Relaxed point defects in Cu2ZnSnTeSe3 (P1)

Each is one defect in a periodic cell, named by the atoms that it adds and removes. Nearby atoms may have rearranged, and its site needn't be the most stable one. Unless it was free, the lattice is the bulk crystal's, which may come from another functional.

Sn in place of one Te atom (Cu12Se18Sn7Te5Zn6, charge -1, atomic moments summing to 0.7 μB), relaxed in r2SCAN+rVV10:
48
Lattice="8.6663 2.8947 5.7506 8.6681 -2.8574 -5.7721 2.9149 8.6818 -5.7888" pbc="T T T"
Zn 8.61 5.713 -8.671
Cu 11.582 3.075 -8.549
Se 7.176 4.252 -7.3
Se 9.93 7.242 -7.252
Se 15.974 7.332 -7.327
Se 10.153 1.663 -7.232
Se 13.189 4.238 -7.224
Cu 14.366 8.558 -5.995
Cu 8.593 2.897 -5.887
Sn 11.645 5.822 -5.846
Sn 5.888 5.914 -5.758
Cu 20.062 8.683 -5.846
Sn 11.547 0.002 -5.73
Se 13.213 1.495 -4.36
Se 7.23 1.59 -4.362
Te 4.217 4.332 -4.266
Te 9.984 4.283 -4.261
Te 15.797 4.348 -4.251
Se 7.448 7.348 -4.287
Se 13.098 7.337 -4.321
Se 18.909 7.354 -4.242
Sn 9.885 -1.498 -4.043
Zn 11.607 2.66 -2.973
Cu 8.167 0.011 -2.897
Cu 14.27 5.845 -2.858
Zn 5.907 8.61 -2.864
Zn 11.651 8.728 -2.864
Cu 14.47 0.127 -2.841
Zn 5.861 2.94 -2.788
Zn 17.487 2.997 -2.791
Cu 8.645 5.896 -2.811
Se 10.152 0.901 -1.981
Se 12.846 4.359 -1.587
Se 4.448 1.425 -1.495
Se 15.973 1.462 -1.511
Se 7.298 4.425 -1.5
Se 10.25 7.17 -1.536
Se 12.999 10.336 -1.441
Sn 9.141 2.921 -0.198
Sn 14.417 2.969 -0.075
Cu 5.861 5.663 -0.079
Cu 11.532 5.731 -0.088
Sn 8.808 8.724 -0.057
Cu 5.779 0.062 -0.036
Te 12.723 1.391 1.442
Te 7.254 1.52 1.432
Se 10.283 4.559 1.599
Cu 11.504 3.056 2.981

Sn in place of one Cu atom (Cu11Se18Sn7Te6Zn6, charge +3), loosely relaxed in r2SCAN+rVV10:
48
Lattice="8.6663 2.8947 5.7506 8.6681 -2.8574 -5.7721 2.9149 8.6818 -5.7888" pbc="T T T"
Cu 11.506 3.005 -8.6
Zn 8.758 5.756 -8.588
Se 10.07 1.599 -7.292
Se 7.297 4.279 -7.293
Se 13.058 4.278 -7.296
Se 10.108 7.345 -7.3
Se 15.812 7.272 -7.209
Cu 8.597 2.857 -5.88
Cu 8.551 8.576 -5.946
Sn 5.862 5.829 -5.806
Sn 11.63 5.859 -5.815
Se 13.007 1.659 -4.406
Se 7.368 1.539 -4.294
Te 4.199 4.286 -4.266
Te 9.968 4.297 -4.291
Te 15.735 4.326 -4.269
Se 7.371 7.299 -4.312
Se 13.154 7.319 -4.331
Se 18.935 7.354 -4.267
Te 9.965 -1.462 -4.225
Sn 14.417 0.109 -2.881
Zn 5.862 2.847 -2.891
Cu 8.596 5.869 -2.853
Zn 5.823 8.525 -2.934
Cu 8.569 0.116 -2.815
Zn 11.561 2.937 -2.778
Cu 14.393 5.931 -2.839
Zn 11.754 8.552 -2.758
Se 4.404 1.349 -1.576
Se 7.163 4.452 -1.562
Se 10.181 7.115 -1.561
Se 10.147 1.382 -1.539
Se 12.978 4.483 -1.55
Se 12.994 10.228 -1.522
Se 16.053 1.472 -1.391
Sn 2.888 2.855 -0.153
Cu 11.46 0.003 -0.094
Sn 8.797 3.078 -0.125
Cu 11.514 5.736 -0.117
Cu 5.765 5.752 -0.142
Cu 11.556 11.461 -0.061
Sn 8.87 8.659 0.031
Sn 14.408 3.063 0.051
Te 7.221 1.225 1.352
Te 12.839 1.374 1.527
Se 10.265 4.425 1.48
Zn 8.803 5.804 2.831
Cu 11.467 2.973 2.936

Sn in place of one Cu atom (Cu11Se18Sn7Te6Zn6, charge +1), loosely relaxed in r2SCAN+rVV10:
48
Lattice="8.6663 2.8947 5.7506 8.6681 -2.8574 -5.7721 2.9149 8.6818 -5.7888" pbc="T T T"
Cu 11.589 2.969 -8.489
Zn 8.7 5.815 -8.477
Se 15.833 7.405 -7.371
Se 7.32 4.195 -7.261
Se 13.106 4.302 -7.263
Se 10.108 1.567 -7.238
Se 10.108 7.372 -7.24
Cu 8.656 2.844 -5.818
Sn 11.642 5.856 -5.804
Sn 17.284 5.888 -5.834
Cu 8.682 8.66 -5.798
Sn 5.999 5.757 -5.709
Te 9.837 -1.631 -4.38
Se 13.031 1.487 -4.327
Te 15.704 4.298 -4.297
Se 13.179 7.298 -4.339
Se 7.376 1.561 -4.239
Te 4.23 4.279 -4.217
Te 9.984 4.323 -4.231
Se 7.417 7.33 -4.249
Se 18.729 7.151 -4.022
Cu 8.604 0.031 -2.866
Zn 5.839 8.607 -2.898
Zn 11.733 8.581 -2.883
Cu 14.362 0.155 -2.832
Zn 11.624 2.847 -2.85
Zn 5.915 2.885 -2.791
Cu 8.657 5.921 -2.768
Cu 14.371 5.884 -2.821
Se 15.736 1.861 -1.799
Se 13.387 10.035 -1.709
Se 10.149 1.354 -1.558
Se 4.477 1.371 -1.476
Se 7.227 4.478 -1.479
Se 12.87 4.527 -1.538
Se 10.188 7.245 -1.483
Sn 11.061 11.137 -0.625
Cu 11.474 -0.032 -0.128
Sn 2.91 2.859 -0.06
Sn 8.759 2.958 -0.052
Cu 5.676 5.664 -0.077
Cu 11.483 5.804 -0.078
Sn 14.44 3.165 -0.016
Te 12.933 1.382 1.423
Se 10.285 4.401 1.463
Te 7.152 1.427 1.583
Cu 11.687 3.067 2.848
Zn 8.894 5.892 2.76

Sn in place of one Cu atom (Cu11Se18Sn7Te6Zn6, charge +2, atomic moments summing to 0.7 μB), loosely relaxed in r2SCAN+rVV10:
48
Lattice="8.6663 2.8947 5.7506 8.6681 -2.8574 -5.7721 2.9149 8.6818 -5.7888" pbc="T T T"
Cu 11.499 2.996 -8.627
Zn 8.761 5.755 -8.61
Se 10.069 1.617 -7.314
Se 7.298 4.265 -7.317
Se 13.024 4.278 -7.329
Se 10.09 7.352 -7.302
Se 15.72 7.1 -7.146
Cu 8.605 2.866 -5.879
Cu 8.572 8.608 -5.924
Cu 14.364 8.642 -5.878
Sn 5.875 5.825 -5.835
Sn 11.636 5.879 -5.826
Se 12.952 1.694 -4.54
Se 7.374 1.576 -4.263
Te 4.207 4.286 -4.282
Te 9.963 4.321 -4.292
Se 7.371 7.291 -4.333
Se 13.125 7.326 -4.292
Se 18.911 7.328 -4.297
Te 9.995 -1.456 -4.189
Te 15.725 4.266 -4.24
Zn 5.852 2.863 -2.863
Cu 8.598 5.886 -2.851
Zn 5.826 8.491 -2.936
Cu 8.569 0.125 -2.803
Zn 11.569 2.9 -2.843
Cu 14.38 5.906 -2.843
Zn 11.684 8.604 -2.794
Sn 14.302 0.249 -2.699
Se 4.397 1.352 -1.57
Se 12.984 4.433 -1.56
Se 7.187 4.452 -1.558
Se 10.158 1.381 -1.528
Se 10.186 7.116 -1.55
Se 13.013 10.224 -1.547
Se 16.245 1.553 -1.3
Sn 2.866 2.868 -0.164
Cu 5.772 5.784 -0.194
Sn 8.778 3.044 -0.092
Cu 11.539 5.717 -0.137
Sn 14.502 3.057 0.022
Sn 8.817 8.611 0.04
Cu 11.619 11.427 -0.02
Te 7.137 1.334 1.43
Te 12.88 1.373 1.465
Se 10.286 4.416 1.462
Zn 8.834 5.792 2.835
Cu 11.504 2.953 2.9

Sn in place of one Zn atom (Cu12Se18Sn7Te6Zn5, charge +2), loosely relaxed in r2SCAN+rVV10:
48
Lattice="8.6663 2.8947 5.7506 8.6681 -2.8574 -5.7721 2.9149 8.6818 -5.7888" pbc="T T T"
Cu 11.496 3.007 -8.622
Zn 8.784 5.733 -8.644
Se 10.096 1.571 -7.307
Se 7.299 4.281 -7.306
Se 13.074 4.265 -7.334
Se 15.866 7.343 -7.303
Se 10.096 7.351 -7.317
Cu 8.599 2.819 -5.915
Sn 11.716 5.924 -5.893
Cu 8.615 8.605 -5.906
Sn 5.854 5.851 -5.821
Cu 14.439 8.607 -5.847
Se 13.229 1.447 -4.379
Te 9.887 4.392 -4.366
Te 9.987 -1.5 -4.256
Se 7.379 1.551 -4.28
Te 4.218 4.281 -4.26
Te 15.764 4.301 -4.273
Se 7.368 7.301 -4.317
Se 13.141 7.327 -4.278
Se 18.931 7.33 -4.329
Cu 8.593 0.086 -2.853
Zn 5.857 2.829 -2.856
Sn 11.656 2.878 -2.877
Zn 5.898 8.605 -2.867
Cu 14.402 0.069 -2.8
Cu 8.583 5.919 -2.791
Cu 14.404 5.891 -2.842
Zn 11.647 8.647 -2.849
Se 4.406 1.335 -1.551
Se 15.968 1.377 -1.547
Se 7.189 4.426 -1.543
Se 10.173 7.175 -1.528
Se 12.983 10.222 -1.539
Se 10.117 1.316 -1.444
Se 13.028 4.547 -1.402
Sn 2.921 2.871 -0.114
Cu 5.752 5.747 -0.142
Cu 11.448 5.771 -0.066
Cu 11.522 11.504 -0.129
Sn 14.598 2.906 0.01
Sn 8.677 3.012 0.024
Sn 8.742 8.744 -0.041
Te 7.064 1.354 1.497
Te 12.86 1.397 1.521
Se 10.24 4.413 1.493
Cu 11.471 2.971 2.942
Zn 8.752 5.735 2.91

One Cu vacancy (Cu23Se36Sn12Te12Zn12, charge -1), relaxed in r2SCAN+rVV10:
95
Lattice="-8.693 -8.6943 5.7959 -5.7799 5.7397 11.5299 -5.7514 5.7871 -11.5394" pbc="T T T"
Se -7.078 4.39 -10.046
Se -4.277 4.24 -7.278
Sn -11.47 0.079 -5.757
Cu -8.765 2.771 -5.808
Se -4.211 1.503 -4.288
Se -9.96 7.259 -4.278
Te -13.121 -1.529 -4.24
Se -9.927 1.396 -4.227
Te -7.335 4.236 -4.249
Zn -11.419 2.756 -2.88
Zn -11.475 -2.965 -2.773
Cu -14.498 0.05 -2.789
Zn -5.693 2.78 -2.791
Cu -8.712 5.818 -2.808
Se -7.222 1.327 -1.561
Se -15.939 -1.386 -1.478
Se -10.099 -1.375 -1.547
Se -12.915 1.318 -1.492
Se -1.389 1.343 -1.506
Se -10.149 4.383 -1.493
Se -7.142 7.12 -1.518
Cu -11.56 -0.138 -0.104
Cu -5.881 -0.03 -0.116
Sn -8.561 2.896 -0.053
Cu -11.601 5.682 -0.079
Cu -5.832 5.697 -0.082
Sn -14.389 -2.865 0.004
Sn -8.651 -2.842 -0.036
Sn -14.358 2.905 -0.032
Te -10.259 -4.425 1.542
Se -12.872 -1.393 1.501
Se -7.108 -1.405 1.476
Te -16.013 1.35 1.536
Te -10.236 1.355 1.515
Te -4.468 1.353 1.513
Se -12.871 4.367 1.499
Se -7.095 4.374 1.494
Te -10.225 7.127 1.513
Zn -8.588 -0.1 2.922
Zn -2.814 -0.084 2.934
Zn -8.586 5.678 2.934
Zn -8.612 -5.864 2.961
Cu -11.64 -2.832 2.971
Cu -5.864 -2.822 2.963
Zn -14.351 -0.082 2.959
Cu -17.392 2.928 2.983
Cu -11.622 2.926 2.961
Cu -5.842 2.934 2.956
Zn -14.36 5.667 2.952
Cu -11.623 8.686 2.956
Se -13.058 -4.273 4.293
Se -7.289 -4.263 4.286
Se -10.065 -1.558 4.28
Se -4.281 -1.561 4.277
Se -18.825 1.481 4.289
Se -13.059 1.531 4.313
Se -7.278 1.504 4.276
Se -15.834 4.206 4.295
Se -10.061 4.211 4.275
Se -4.271 4.218 4.26
Se -13.039 7.261 4.285
Cu -8.747 -2.98 5.708
Sn -5.725 0.02 5.744
Cu -8.735 2.794 5.698
Cu -2.947 2.805 5.694
Cu -8.725 8.569 5.677
Sn -11.518 -5.762 5.764
Sn -17.263 0.01 5.765
Sn -11.498 0.033 5.754
Cu -14.453 2.87 5.774
Sn -11.53 5.749 5.782
Se -10.008 -4.309 7.283
Te -13.146 -1.542 7.298
Te -7.361 -1.544 7.309
Se -15.772 1.479 7.269
Se -10.011 1.491 7.282
Te -7.347 4.234 7.286
Te -13.238 4.384 7.426
Zn -11.502 -2.994 8.715
Cu -14.534 0.042 8.736
Cu -8.75 0.049 8.733
Zn -11.559 2.83 8.652
Zn -5.695 2.782 8.701
Cu -8.748 5.807 8.717
Se -10.176 -1.397 10.05
Se -12.959 1.312 10.048
Se -7.174 1.319 10.04
Se -10.182 4.38 10.035
Se -15.954 -1.406 10.054
Sn -14.402 -2.885 11.527
Cu -11.639 -0.112 11.465
Sn -8.63 2.904 11.501
Cu -5.84 5.672 11.456
Se -12.896 -1.434 13.049
Te -10.258 1.325 13.064
